Relaxed structures from a DFT study of the etch step *GaF2 + *N + HF(g) + H2O(g) → *GaF2-F + *N-H + H2O(g) (HF splitting its H-F bond over GaF2 and N, with H2O as the proton's relay) on GaN(0001), with three F for every four top Ga atoms

They can include metastable forms and reference structures, such as a clean host or a free molecule. Learned potentials proposed many of the starting structures, and made any amorphous part.

A slab (F10Ga48H12N48O), relaxed in r2SCAN+rVV10 with the first 57 atoms held:
119
Lattice="11.0056 0 0 -5.5028 9.5311 0 0 0 27.5" pbc="T T F"
H 1.827 0.012 6
H -0.903 1.589 6
H 1.827 3.165 6
H 7.33 3.189 6
H 4.599 4.766 6
H 7.33 6.342 6
H 1.827 6.366 6
H -0.903 7.943 6
H 1.827 9.519 6
N 7.339 0.003 7.02
N 4.586 1.589 6.953
N 10.085 1.589 7.02
N 1.836 3.18 7.02
N 7.339 3.174 7.02
N -0.917 4.766 6.953
N 4.582 4.766 7.02
N -3.667 6.357 7.02
N 1.836 6.351 7.02
N -0.921 7.943 7.02
N 4.586 7.943 6.953
N -3.667 9.528 7.02
Ga 3.708 0.068 7.603
Ga 0.917 1.589 7.64
Ga 6.341 1.589 7.603
Ga 3.708 3.109 7.603
Ga -1.795 3.245 7.603
Ga 0.839 4.766 7.603
Ga 6.42 4.766 7.64
Ga -1.795 6.286 7.603
Ga 3.708 6.422 7.603
Ga 0.917 7.943 7.64
Ga 6.341 7.943 7.603
Ga 3.708 9.463 7.603
N 3.668 0 9.559
N 9.171 0 9.559
N 0.917 1.589 9.559
N 6.42 1.589 9.559
N -1.834 3.177 9.559
N 3.668 3.177 9.559
N 0.917 4.766 9.559
N 6.42 4.766 9.559
N -1.834 6.354 9.559
N 3.668 6.354 9.559
N -4.586 7.943 9.559
N 0.917 7.943 9.559
Ga 1.834 0 10.197
Ga 7.337 0 10.197
Ga -0.917 1.589 10.197
Ga 4.586 1.589 10.197
Ga 1.834 3.177 10.197
Ga 7.337 3.177 10.197
Ga -0.917 4.766 10.197
Ga 4.586 4.766 10.197
Ga -3.669 6.354 10.197
Ga 1.834 6.354 10.197
Ga -0.917 7.943 10.197
Ga 4.586 7.943 10.197
N 1.839 0.014 12.129
N 4.577 1.59 12.132
N 1.83 3.174 12.141
N 7.32 3.177 12.147
N 4.587 4.752 12.121
N 1.836 6.346 12.149
N -3.659 6.366 12.124
N -0.884 7.934 12.149
N 4.588 7.956 12.123
N -0.921 1.606 12.157
N -0.931 4.75 12.155
N 1.828 9.52 12.156
Ga 3.694 6.351 12.748
Ga 9.172 0.006 12.786
Ga 0.919 1.591 12.798
Ga 6.398 1.58 12.79
Ga 3.663 3.173 12.794
Ga 9.136 3.179 12.828
Ga 0.906 4.755 12.787
Ga 6.414 4.79 12.764
Ga -1.826 6.357 12.79
Ga 0.943 7.926 12.846
Ga -4.583 7.956 12.758
Ga -1.822 9.523 12.773
N 9.181 0.01 14.727
N 6.367 1.562 14.733
N 3.648 3.164 14.741
N 0.89 4.741 14.737
N 6.404 4.847 14.683
N -1.823 6.358 14.725
N 3.753 6.354 14.658
N -4.575 7.978 14.683
N -1.813 9.501 14.692
N 0.916 1.589 14.754
N 9.066 3.171 14.828
N 0.997 7.88 14.855
Ga 10.058 1.589 15.344
Ga 7.154 3.204 15.345
Ga 1.966 6.23 15.322
Ga -3.66 6.397 15.316
Ga 4.609 7.948 15.321
Ga -3.637 9.521 15.302
Ga 7.36 0.014 15.408
Ga 4.551 1.572 15.404
Ga 1.839 3.193 15.388
Ga 4.57 4.722 15.426
Ga -0.953 4.772 15.392
Ga -0.892 7.924 15.389
F 5.746 3.52 16.691
F 2.892 5.082 16.66
F 7.547 0.536 17.083
F 3.941 1.422 17.082
F -0.86 4.739 17.146
F -3.701 6.623 17.091
F 4.55 7.863 17.078
F -0.956 8.053 17.144
F -0.596 1.751 17.177
F 1.393 2.877 17.205
O -3.555 9.273 17.22
H 0.405 2.342 17.306
H 2.801 0.124 17.533
H -3.595 8.31 17.453

A slab (F10Ga48H12N48O), relaxed in r2SCAN+rVV10 with the first 57 atoms held:
119
Lattice="11.0056 0 0 -5.5028 9.5311 0 0 0 27.5" pbc="T T F"
H 1.827 0.012 6
H -0.903 1.589 6
H 1.827 3.165 6
H 7.33 3.189 6
H 4.599 4.766 6
H 7.33 6.342 6
H 1.827 6.366 6
H -0.903 7.943 6
H 1.827 9.519 6
N 7.339 0.003 7.02
N 4.586 1.589 6.953
N 10.085 1.589 7.02
N 1.836 3.18 7.02
N 7.339 3.174 7.02
N -0.917 4.766 6.953
N 4.582 4.766 7.02
N -3.667 6.357 7.02
N 1.836 6.351 7.02
N -0.921 7.943 7.02
N 4.586 7.943 6.953
N -3.667 9.528 7.02
Ga 3.708 0.068 7.603
Ga 0.917 1.589 7.64
Ga 6.341 1.589 7.603
Ga 3.708 3.109 7.603
Ga -1.795 3.245 7.603
Ga 0.839 4.766 7.603
Ga 6.42 4.766 7.64
Ga -1.795 6.286 7.603
Ga 3.708 6.422 7.603
Ga 0.917 7.943 7.64
Ga 6.341 7.943 7.603
Ga 3.708 9.463 7.603
N 3.668 0 9.559
N 9.171 0 9.559
N 0.917 1.589 9.559
N 6.42 1.589 9.559
N -1.834 3.177 9.559
N 3.668 3.177 9.559
N 0.917 4.766 9.559
N 6.42 4.766 9.559
N -1.834 6.354 9.559
N 3.668 6.354 9.559
N -4.586 7.943 9.559
N 0.917 7.943 9.559
Ga 1.834 0 10.197
Ga 7.337 0 10.197
Ga -0.917 1.589 10.197
Ga 4.586 1.589 10.197
Ga 1.834 3.177 10.197
Ga 7.337 3.177 10.197
Ga -0.917 4.766 10.197
Ga 4.586 4.766 10.197
Ga -3.669 6.354 10.197
Ga 1.834 6.354 10.197
Ga -0.917 7.943 10.197
Ga 4.586 7.943 10.197
N 1.84 0.016 12.126
N 4.58 1.593 12.135
N 1.828 3.171 12.138
N 7.323 3.169 12.143
N 4.579 4.761 12.118
N -3.657 6.364 12.116
N -0.888 7.935 12.148
N 4.589 7.959 12.128
N -0.921 1.604 12.162
N -0.929 4.751 12.153
N 1.84 6.347 12.156
N 1.825 9.515 12.162
Ga 6.411 4.785 12.74
Ga 9.169 0.007 12.792
Ga 0.922 1.588 12.804
Ga 6.399 1.577 12.798
Ga 3.661 3.179 12.789
Ga 9.138 3.18 12.827
Ga 0.908 4.752 12.786
Ga -1.828 6.356 12.787
Ga 3.698 6.359 12.765
Ga 0.933 7.92 12.85
Ga -4.574 7.955 12.753
Ga -1.824 9.526 12.774
N 6.395 4.836 14.64
N 9.174 0.014 14.74
N 3.648 3.181 14.727
N 0.895 4.732 14.732
N -1.828 6.354 14.72
N 3.76 6.378 14.695
N -4.554 7.975 14.668
N -1.812 9.509 14.692
N 0.922 1.585 14.764
N 6.376 1.56 14.75
N 9.07 3.177 14.83
N 0.971 7.865 14.866
Ga 10.064 1.595 15.346
Ga 7.153 3.221 15.328
Ga 1.957 6.221 15.329
Ga -3.669 6.377 15.307
Ga 4.638 7.969 15.318
Ga -3.624 9.523 15.326
Ga 4.549 1.586 15.406
Ga 1.849 3.188 15.395
Ga 4.585 4.722 15.419
Ga -0.948 4.776 15.39
Ga -0.916 7.924 15.387
Ga 1.844 9.528 15.409
F 5.743 3.538 16.676
F 2.871 5.099 16.673
F 3.847 1.493 17.03
F 7.436 0.273 17.143
F -0.809 4.805 17.141
F 7.165 6.326 17.066
F -1.23 8.075 17.136
F 4.855 8.089 17.085
F -0.618 1.76 17.172
F 1.358 2.928 17.22
O -3.671 9.192 17.235
H 0.416 2.392 17.316
H -4.369 8.541 17.475
H -2.789 8.854 17.527

A slab (F10Ga48H12N48O), relaxed in r2SCAN+rVV10 with the first 57 atoms held:
119
Lattice="11.0056 0 0 -5.5028 9.5311 0 0 0 27.5" pbc="T T F"
H 1.827 0.012 6
H -0.903 1.589 6
H 1.827 3.165 6
H 7.33 3.189 6
H 4.599 4.766 6
H 7.33 6.342 6
H 1.827 6.366 6
H -0.903 7.943 6
H 1.827 9.519 6
N 7.339 0.003 7.02
N 4.586 1.589 6.953
N 10.085 1.589 7.02
N 1.836 3.18 7.02
N 7.339 3.174 7.02
N -0.917 4.766 6.953
N 4.582 4.766 7.02
N -3.667 6.357 7.02
N 1.836 6.351 7.02
N -0.921 7.943 7.02
N 4.586 7.943 6.953
N -3.667 9.528 7.02
Ga 3.708 0.068 7.603
Ga 0.917 1.589 7.64
Ga 6.341 1.589 7.603
Ga 3.708 3.109 7.603
Ga -1.795 3.245 7.603
Ga 0.839 4.766 7.603
Ga 6.42 4.766 7.64
Ga -1.795 6.286 7.603
Ga 3.708 6.422 7.603
Ga 0.917 7.943 7.64
Ga 6.341 7.943 7.603
Ga 3.708 9.463 7.603
N 3.668 0 9.559
N 9.171 0 9.559
N 0.917 1.589 9.559
N 6.42 1.589 9.559
N -1.834 3.177 9.559
N 3.668 3.177 9.559
N 0.917 4.766 9.559
N 6.42 4.766 9.559
N -1.834 6.354 9.559
N 3.668 6.354 9.559
N -4.586 7.943 9.559
N 0.917 7.943 9.559
Ga 1.834 0 10.197
Ga 7.337 0 10.197
Ga -0.917 1.589 10.197
Ga 4.586 1.589 10.197
Ga 1.834 3.177 10.197
Ga 7.337 3.177 10.197
Ga -0.917 4.766 10.197
Ga 4.586 4.766 10.197
Ga -3.669 6.354 10.197
Ga 1.834 6.354 10.197
Ga -0.917 7.943 10.197
Ga 4.586 7.943 10.197
N 4.607 1.589 12.134
N 1.858 3.158 12.139
N 7.366 3.202 12.143
N -0.897 4.771 12.143
N 1.832 6.371 12.122
N 7.314 6.352 12.14
N -0.947 7.939 12.117
N -3.683 9.526 12.13
N 1.836 9.513 12.129
N 10.076 1.588 12.167
N 4.577 4.761 12.157
N 4.575 7.949 12.164
Ga 3.658 0.007 12.75
Ga 6.46 1.594 12.742
Ga 0.919 1.582 12.787
Ga -1.808 3.202 12.82
Ga 3.691 3.157 12.82
Ga 0.957 4.767 12.755
Ga 6.41 4.765 12.815
Ga -1.856 6.349 12.77
Ga 3.65 6.355 12.808
Ga 0.876 7.94 12.763
Ga 6.409 7.943 12.804
Ga 3.646 9.526 12.831
N 3.65 0.03 14.674
N 0.925 1.565 14.716
N 6.531 1.603 14.65
N 1.031 4.758 14.672
N -1.879 6.327 14.699
N 0.784 7.94 14.668
N 9.116 0.006 14.831
N 3.736 3.103 14.812
N -1.749 3.246 14.827
N 6.407 4.759 14.758
N 3.62 6.352 14.753
N 6.398 7.95 14.765
Ga 4.729 1.486 15.265
Ga -0.901 1.597 15.332
Ga -0.774 4.883 15.298
Ga 1.869 3.15 15.353
Ga 7.372 3.194 15.366
Ga 4.571 4.765 15.401
Ga 1.75 6.441 15.416
Ga 7.33 6.355 15.394
Ga -1.011 7.937 15.406
Ga 4.54 7.924 15.376
Ga 1.713 9.448 15.426
Ga -3.639 9.509 15.351
F 5.629 0.315 16.646
F 0.041 6.034 16.656
F 2.293 7.856 16.731
F -2.134 8.06 16.821
F 7.395 2.903 17.107
F 1.589 3.189 17.096
F 4.283 4.928 17.142
F 6.896 6.256 17.144
F 1.424 0.302 17.191
F -0.619 1.342 17.168
H 0.473 0.85 17.291
O 4.883 7.751 17.28
H 5.66 7.124 17.432
H 4.102 7.404 17.737

A slab (F10Ga48H10N48), relaxed in r2SCAN+rVV10 with the first 57 atoms held:
116
Lattice="11.0056 0 0 -5.5028 9.5311 0 0 0 27.5" pbc="T T F"
H 1.827 0.012 6
H -0.903 1.589 6
H 1.827 3.165 6
H 7.33 3.189 6
H 4.599 4.766 6
H 7.33 6.342 6
H 1.827 6.366 6
H -0.903 7.943 6
H 1.827 9.519 6
N 7.339 0.003 7.02
N 4.586 1.589 6.953
N 10.085 1.589 7.02
N 1.836 3.18 7.02
N 7.339 3.174 7.02
N -0.917 4.766 6.953
N 4.582 4.766 7.02
N -3.667 6.357 7.02
N 1.836 6.351 7.02
N -0.921 7.943 7.02
N 4.586 7.943 6.953
N -3.667 9.528 7.02
Ga 3.708 0.068 7.603
Ga 0.917 1.589 7.64
Ga 6.341 1.589 7.603
Ga 3.708 3.109 7.603
Ga -1.795 3.245 7.603
Ga 0.839 4.766 7.603
Ga 6.42 4.766 7.64
Ga -1.795 6.286 7.603
Ga 3.708 6.422 7.603
Ga 0.917 7.943 7.64
Ga 6.341 7.943 7.603
Ga 3.708 9.463 7.603
N 3.668 0 9.559
N 9.171 0 9.559
N 0.917 1.589 9.559
N 6.42 1.589 9.559
N -1.834 3.177 9.559
N 3.668 3.177 9.559
N 0.917 4.766 9.559
N 6.42 4.766 9.559
N -1.834 6.354 9.559
N 3.668 6.354 9.559
N -4.586 7.943 9.559
N 0.917 7.943 9.559
Ga 1.834 0 10.197
Ga 7.337 0 10.197
Ga -0.917 1.589 10.197
Ga 4.586 1.589 10.197
Ga 1.834 3.177 10.197
Ga 7.337 3.177 10.197
Ga -0.917 4.766 10.197
Ga 4.586 4.766 10.197
Ga -3.669 6.354 10.197
Ga 1.834 6.354 10.197
Ga -0.917 7.943 10.197
Ga 4.586 7.943 10.197
N -0.896 1.563 12.135
N 1.859 3.192 12.13
N -0.919 4.733 12.1
N 4.58 4.763 12.143
N 7.323 6.344 12.104
N 1.809 6.381 12.13
N -0.902 7.926 12.139
N 4.566 7.965 12.122
N -3.642 9.519 12.11
N 7.322 0.026 12.215
N 4.58 1.589 12.213
N 7.333 3.187 12.176
Ga 0.961 1.584 12.724
Ga 0.901 4.774 12.744
Ga -1.841 6.314 12.719
Ga 3.652 6.365 12.743
Ga 6.413 7.939 12.711
Ga 9.174 0.006 12.841
Ga -1.805 3.152 12.775
Ga 6.4 4.792 12.817
Ga -1.827 9.494 12.793
Ga 6.405 1.628 12.892
Ga 3.671 3.197 12.869
Ga 0.908 7.95 12.861
N 1.065 1.566 14.625
N -1.883 6.191 14.595
N 3.6 6.458 14.635
N 6.397 7.921 14.607
N -1.722 3.087 14.707
N 0.866 4.785 14.654
N -1.922 9.234 14.741
N 9.202 0.026 14.848
N 3.625 3.331 14.843
N 6.376 4.839 14.766
N 6.463 1.733 14.934
N 0.879 7.955 14.865
H 4.092 0.433 15.212
Ga 1.75 3.232 15.301
Ga 7.5 3.374 15.328
Ga 1.815 6.295 15.348
Ga -3.65 6.411 15.323
Ga 4.633 7.92 15.314
Ga -3.754 9.442 15.349
Ga -0.705 1.567 15.367
Ga -0.926 4.727 15.437
Ga -0.989 7.638 15.435
Ga 7.33 0.039 15.468
Ga 4.52 5.022 15.556
Ga 4.86 2.284 15.845
F 0.248 3.031 16.632
F 0.371 0.133 16.68
F 8.355 4.405 16.714
F 2.621 5.279 16.743
F -0.319 6.221 16.688
F 5.167 6.63 16.692
F -2.835 7.528 16.67
F 4.07 1.151 16.962
F 5.217 3.76 16.961
F 7.423 0.034 17.231

A slab (F10Ga48H12N48O), relaxed in r2SCAN+rVV10 with the first 57 atoms held:
119
Lattice="11.0056 0 0 -5.5028 9.5311 0 0 0 27.5" pbc="T T F"
H 1.827 0.012 6
H -0.903 1.589 6
H 1.827 3.165 6
H 7.33 3.189 6
H 4.599 4.766 6
H 7.33 6.342 6
H 1.827 6.366 6
H -0.903 7.943 6
H 1.827 9.519 6
N 7.339 0.003 7.02
N 4.586 1.589 6.953
N 10.085 1.589 7.02
N 1.836 3.18 7.02
N 7.339 3.174 7.02
N -0.917 4.766 6.953
N 4.582 4.766 7.02
N -3.667 6.357 7.02
N 1.836 6.351 7.02
N -0.921 7.943 7.02
N 4.586 7.943 6.953
N -3.667 9.528 7.02
Ga 3.708 0.068 7.603
Ga 0.917 1.589 7.64
Ga 6.341 1.589 7.603
Ga 3.708 3.109 7.603
Ga -1.795 3.245 7.603
Ga 0.839 4.766 7.603
Ga 6.42 4.766 7.64
Ga -1.795 6.286 7.603
Ga 3.708 6.422 7.603
Ga 0.917 7.943 7.64
Ga 6.341 7.943 7.603
Ga 3.708 9.463 7.603
N 3.668 0 9.559
N 9.171 0 9.559
N 0.917 1.589 9.559
N 6.42 1.589 9.559
N -1.834 3.177 9.559
N 3.668 3.177 9.559
N 0.917 4.766 9.559
N 6.42 4.766 9.559
N -1.834 6.354 9.559
N 3.668 6.354 9.559
N -4.586 7.943 9.559
N 0.917 7.943 9.559
Ga 1.834 0 10.197
Ga 7.337 0 10.197
Ga -0.917 1.589 10.197
Ga 4.586 1.589 10.197
Ga 1.834 3.177 10.197
Ga 7.337 3.177 10.197
Ga -0.917 4.766 10.197
Ga 4.586 4.766 10.197
Ga -3.669 6.354 10.197
Ga 1.834 6.354 10.197
Ga -0.917 7.943 10.197
Ga 4.586 7.943 10.197
N 1.826 0.01 12.125
N 4.56 1.595 12.124
N 10.084 1.594 12.147
N 7.34 3.167 12.119
N 4.588 4.76 12.141
N -3.649 6.366 12.113
N -0.89 7.941 12.146
N 4.578 7.928 12.143
N 1.833 9.529 12.146
N 1.822 3.18 12.151
N -0.924 4.752 12.154
N 1.844 6.364 12.177
Ga 6.39 1.594 12.749
Ga 6.447 4.771 12.727
Ga 0.906 1.585 12.796
Ga 3.656 3.178 12.789
Ga 9.15 3.171 12.826
Ga 0.908 4.775 12.808
Ga 3.687 6.339 12.833
Ga -1.82 6.356 12.79
Ga -4.583 7.942 12.755
Ga 0.931 7.956 12.848
Ga -1.839 9.525 12.766
Ga 3.677 9.527 12.781
N 6.505 4.785 14.619
N 6.326 1.594 14.66
N -1.804 6.364 14.727
N -4.57 7.944 14.67
N -1.853 9.518 14.683
N 3.69 9.508 14.723
N 0.893 1.576 14.751
N 3.639 3.189 14.758
N 9.104 3.156 14.799
N 0.903 4.781 14.758
N 3.739 6.296 14.828
N 0.959 7.988 14.853
Ga 7.37 0.12 15.332
Ga 1.805 3.186 15.321
Ga 4.732 4.675 15.316
Ga -3.641 6.366 15.311
Ga -3.663 9.51 15.304
Ga 4.536 1.574 15.379
Ga 10.033 1.576 15.405
Ga 7.225 3.132 15.4
Ga -0.946 4.766 15.398
Ga 1.866 6.343 15.438
Ga 4.633 7.929 15.366
Ga -0.922 7.959 15.383
F 7.872 1.303 16.714
F 5.743 3.586 16.67
F 4.209 1.353 17.096
F -1.022 4.654 17.147
F 7.051 6.363 17.052
F -1.255 8.032 17.133
F 4.878 8.322 17.091
F -0.45 1.791 17.212
F 1.495 2.997 17.16
F 2.007 6.278 17.185
O -3.617 9.264 17.223
H 0.492 2.403 17.304
H -4.338 8.661 17.511
H -2.739 8.893 17.493

A slab (F10Ga48H12N48O), relaxed in r2SCAN+rVV10 with the first 57 atoms held:
119
Lattice="11.0056 0 0 -5.5028 9.5311 0 0 0 27.5" pbc="T T F"
H 1.827 0.012 6
H -0.903 1.589 6
H 1.827 3.165 6
H 7.33 3.189 6
H 4.599 4.766 6
H 7.33 6.342 6
H 1.827 6.366 6
H -0.903 7.943 6
H 1.827 9.519 6
N 7.339 0.003 7.02
N 4.586 1.589 6.953
N 10.085 1.589 7.02
N 1.836 3.18 7.02
N 7.339 3.174 7.02
N -0.917 4.766 6.953
N 4.582 4.766 7.02
N -3.667 6.357 7.02
N 1.836 6.351 7.02
N -0.921 7.943 7.02
N 4.586 7.943 6.953
N -3.667 9.528 7.02
Ga 3.708 0.068 7.603
Ga 0.917 1.589 7.64
Ga 6.341 1.589 7.603
Ga 3.708 3.109 7.603
Ga -1.795 3.245 7.603
Ga 0.839 4.766 7.603
Ga 6.42 4.766 7.64
Ga -1.795 6.286 7.603
Ga 3.708 6.422 7.603
Ga 0.917 7.943 7.64
Ga 6.341 7.943 7.603
Ga 3.708 9.463 7.603
N 3.668 0 9.559
N 9.171 0 9.559
N 0.917 1.589 9.559
N 6.42 1.589 9.559
N -1.834 3.177 9.559
N 3.668 3.177 9.559
N 0.917 4.766 9.559
N 6.42 4.766 9.559
N -1.834 6.354 9.559
N 3.668 6.354 9.559
N -4.586 7.943 9.559
N 0.917 7.943 9.559
Ga 1.834 0 10.197
Ga 7.337 0 10.197
Ga -0.917 1.589 10.197
Ga 4.586 1.589 10.197
Ga 1.834 3.177 10.197
Ga 7.337 3.177 10.197
Ga -0.917 4.766 10.197
Ga 4.586 4.766 10.197
Ga -3.669 6.354 10.197
Ga 1.834 6.354 10.197
Ga -0.917 7.943 10.197
Ga 4.586 7.943 10.197
N 1.84 0.016 12.126
N 4.58 1.593 12.135
N 1.829 3.171 12.139
N 7.323 3.169 12.143
N 4.578 4.761 12.119
N -3.657 6.364 12.115
N -0.888 7.935 12.148
N 4.589 7.958 12.127
N -0.921 1.604 12.161
N -0.929 4.751 12.153
N 1.841 6.347 12.156
N 1.825 9.515 12.162
Ga 6.411 4.785 12.74
Ga 9.169 0.007 12.791
Ga 0.921 1.588 12.803
Ga 6.4 1.577 12.798
Ga 3.662 3.179 12.79
Ga 9.139 3.18 12.827
Ga 0.908 4.752 12.786
Ga -1.828 6.355 12.787
Ga 3.698 6.359 12.766
Ga -4.575 7.955 12.752
Ga -1.824 9.526 12.774
Ga 0.933 7.92 12.85
N 6.396 4.835 14.638
N 9.174 0.013 14.738
N 3.648 3.181 14.73
N 0.895 4.733 14.731
N -1.829 6.354 14.721
N 3.761 6.377 14.696
N -4.554 7.975 14.667
N -1.813 9.509 14.692
N 0.921 1.585 14.762
N 6.376 1.561 14.75
N 9.07 3.176 14.83
N 0.97 7.866 14.868
Ga 10.063 1.594 15.347
Ga 7.154 3.221 15.327
Ga 1.957 6.222 15.333
Ga -3.67 6.377 15.307
Ga 4.638 7.97 15.319
Ga -3.626 9.522 15.324
Ga 4.548 1.585 15.406
Ga 1.846 3.187 15.391
Ga 4.587 4.722 15.421
Ga -0.948 4.776 15.39
Ga -0.916 7.925 15.388
Ga 1.845 9.529 15.409
F 5.742 3.543 16.677
F 2.866 5.108 16.678
F 3.871 1.484 17.039
F 7.453 0.284 17.14
F -0.807 4.802 17.141
F 7.16 6.331 17.066
F -1.228 8.071 17.137
F 4.858 8.101 17.084
F -0.615 1.761 17.172
F 1.364 2.922 17.217
O -3.668 9.199 17.234
H 0.42 2.389 17.315
H -4.363 8.546 17.476
H -2.785 8.864 17.526

A slab (F10Ga48H12N48O), relaxed in r2SCAN+rVV10 with the first 57 atoms held:
119
Lattice="11.0056 0 0 -5.5028 9.5311 0 0 0 27.5" pbc="T T F"
H 1.827 0.012 6
H -0.903 1.589 6
H 1.827 3.165 6
H 7.33 3.189 6
H 4.599 4.766 6
H 7.33 6.342 6
H 1.827 6.366 6
H -0.903 7.943 6
H 1.827 9.519 6
N 7.339 0.003 7.02
N 4.586 1.589 6.953
N 10.085 1.589 7.02
N 1.836 3.18 7.02
N 7.339 3.174 7.02
N -0.917 4.766 6.953
N 4.582 4.766 7.02
N -3.667 6.357 7.02
N 1.836 6.351 7.02
N -0.921 7.943 7.02
N 4.586 7.943 6.953
N -3.667 9.528 7.02
Ga 3.708 0.068 7.603
Ga 0.917 1.589 7.64
Ga 6.341 1.589 7.603
Ga 3.708 3.109 7.603
Ga -1.795 3.245 7.603
Ga 0.839 4.766 7.603
Ga 6.42 4.766 7.64
Ga -1.795 6.286 7.603
Ga 3.708 6.422 7.603
Ga 0.917 7.943 7.64
Ga 6.341 7.943 7.603
Ga 3.708 9.463 7.603
N 3.668 0 9.559
N 9.171 0 9.559
N 0.917 1.589 9.559
N 6.42 1.589 9.559
N -1.834 3.177 9.559
N 3.668 3.177 9.559
N 0.917 4.766 9.559
N 6.42 4.766 9.559
N -1.834 6.354 9.559
N 3.668 6.354 9.559
N -4.586 7.943 9.559
N 0.917 7.943 9.559
Ga 1.834 0 10.197
Ga 7.337 0 10.197
Ga -0.917 1.589 10.197
Ga 4.586 1.589 10.197
Ga 1.834 3.177 10.197
Ga 7.337 3.177 10.197
Ga -0.917 4.766 10.197
Ga 4.586 4.766 10.197
Ga -3.669 6.354 10.197
Ga 1.834 6.354 10.197
Ga -0.917 7.943 10.197
Ga 4.586 7.943 10.197
N 1.822 0.001 12.137
N 4.561 1.58 12.119
N 10.083 1.566 12.139
N 7.358 3.201 12.113
N -0.899 4.775 12.141
N 7.331 6.348 12.146
N -0.912 7.941 12.146
N 1.838 9.518 12.13
N 1.834 3.188 12.155
N 4.601 4.749 12.153
N 1.828 6.37 12.155
N 4.576 7.946 12.151
Ga 6.419 1.601 12.664
Ga 0.909 1.597 12.786
Ga -1.807 3.178 12.753
Ga 3.672 3.164 12.808
Ga 0.925 4.783 12.828
Ga 6.435 4.757 12.82
Ga 3.671 6.342 12.78
Ga -1.836 6.352 12.801
Ga 6.412 7.937 12.783
Ga 0.911 7.96 12.837
Ga -1.847 9.518 12.775
Ga 3.649 9.523 12.827
N 6.4 1.655 14.533
N 0.888 1.601 14.716
N -1.774 3.176 14.679
N 3.69 6.321 14.707
N -1.838 6.356 14.729
N 6.406 7.938 14.73
N -1.876 9.519 14.727
N 3.69 3.13 14.777
N 6.472 4.725 14.798
N 0.944 4.804 14.802
N 0.91 8.007 14.803
N 3.614 9.513 14.829
Ga 1.805 0.011 15.291
Ga 4.64 1.52 15.271
Ga 7.416 3.099 15.262
Ga 4.573 7.908 15.333
Ga 7.219 0.165 15.421
Ga 10.057 1.592 15.372
Ga 1.839 3.175 15.398
Ga 4.607 4.735 15.385
Ga -0.914 4.783 15.384
Ga -3.642 6.354 15.405
Ga 1.866 6.409 15.388
Ga -0.935 7.952 15.437
F 7.904 1.807 16.625
F 5.563 0.57 16.664
F 1.471 0.121 17.132
F 1.88 2.977 17.142
F -1.235 4.532 17.093
F 4.576 4.774 17.146
F 6.963 6.486 17.144
F 2.201 6.803 17.108
F -1.304 7.754 17.137
F -0.49 1.297 17.194
O 4.683 7.665 17.249
H 0.493 0.783 17.285
H 3.894 7.153 17.543
H 5.514 7.152 17.46

A slab (F10Ga48H12N48O), relaxed in r2SCAN+rVV10 with the first 57 atoms held:
119
Lattice="11.0056 0 0 -5.5028 9.5311 0 0 0 27.5" pbc="T T F"
H 1.827 0.012 6
H -0.903 1.589 6
H 1.827 3.165 6
H 7.33 3.189 6
H 4.599 4.766 6
H 7.33 6.342 6
H 1.827 6.366 6
H -0.903 7.943 6
H 1.827 9.519 6
N 7.339 0.003 7.02
N 4.586 1.589 6.953
N 10.085 1.589 7.02
N 1.836 3.18 7.02
N 7.339 3.174 7.02
N -0.917 4.766 6.953
N 4.582 4.766 7.02
N -3.667 6.357 7.02
N 1.836 6.351 7.02
N -0.921 7.943 7.02
N 4.586 7.943 6.953
N -3.667 9.528 7.02
Ga 3.708 0.068 7.603
Ga 0.917 1.589 7.64
Ga 6.341 1.589 7.603
Ga 3.708 3.109 7.603
Ga -1.795 3.245 7.603
Ga 0.839 4.766 7.603
Ga 6.42 4.766 7.64
Ga -1.795 6.286 7.603
Ga 3.708 6.422 7.603
Ga 0.917 7.943 7.64
Ga 6.341 7.943 7.603
Ga 3.708 9.463 7.603
N 3.668 0 9.559
N 9.171 0 9.559
N 0.917 1.589 9.559
N 6.42 1.589 9.559
N -1.834 3.177 9.559
N 3.668 3.177 9.559
N 0.917 4.766 9.559
N 6.42 4.766 9.559
N -1.834 6.354 9.559
N 3.668 6.354 9.559
N -4.586 7.943 9.559
N 0.917 7.943 9.559
Ga 1.834 0 10.197
Ga 7.337 0 10.197
Ga -0.917 1.589 10.197
Ga 4.586 1.589 10.197
Ga 1.834 3.177 10.197
Ga 7.337 3.177 10.197
Ga -0.917 4.766 10.197
Ga 4.586 4.766 10.197
Ga -3.669 6.354 10.197
Ga 1.834 6.354 10.197
Ga -0.917 7.943 10.197
Ga 4.586 7.943 10.197
N 1.821 0 12.126
N 4.59 1.589 12.1
N 1.833 3.162 12.146
N 7.35 3.194 12.132
N 4.606 4.783 12.119
N 1.826 6.345 12.148
N -3.669 6.363 12.147
N -0.928 7.933 12.13
N 10.079 1.573 12.168
N -0.896 4.765 12.162
N 4.584 7.964 12.159
N 1.819 9.517 12.152
Ga 3.659 0.01 12.736
Ga 6.411 1.608 12.746
Ga 3.696 3.184 12.725
Ga 0.917 1.567 12.807
Ga -1.827 3.183 12.798
Ga 0.939 4.747 12.829
Ga 6.432 4.776 12.806
Ga -1.838 6.347 12.812
Ga 3.672 6.36 12.766
Ga 0.888 7.923 12.795
Ga -4.581 7.952 12.818
Ga 3.635 9.525 12.831
N 3.657 0.038 14.631
N 3.756 3.199 14.629
N 6.392 1.645 14.658
N -1.816 3.183 14.749
N 6.447 4.785 14.747
N 3.678 6.37 14.686
N 0.85 7.89 14.747
N 0.914 1.546 14.765
N 1 4.7 14.831
N -1.829 6.332 14.758
N -4.587 7.973 14.77
N 3.567 9.525 14.867
Ga 7.134 0.021 15.336
Ga 4.56 1.564 15.345
Ga 10.067 1.598 15.335
Ga 1.98 3.06 15.289
Ga 4.608 4.783 15.323
Ga 4.578 7.931 15.346
Ga 7.338 3.186 15.357
Ga -0.881 4.759 15.401
Ga 1.866 6.35 15.373
Ga -3.653 6.381 15.435
Ga -1.003 7.997 15.377
Ga -3.586 9.502 15.478
F 5.68 0.162 16.641
F 2.965 1.85 16.624
F -2.28 8.171 16.734
F 4.17 4.717 17.042
F 7.345 2.806 17.078
F 6.76 6.292 17.133
F 2.093 6.827 17.095
F 1.079 0.029 17.241
F -0.686 1.48 17.179
F -0.803 4.838 17.155
H 0.262 0.722 17.331
O 4.568 7.628 17.26
H 3.746 7.132 17.495
H 5.368 7.076 17.483
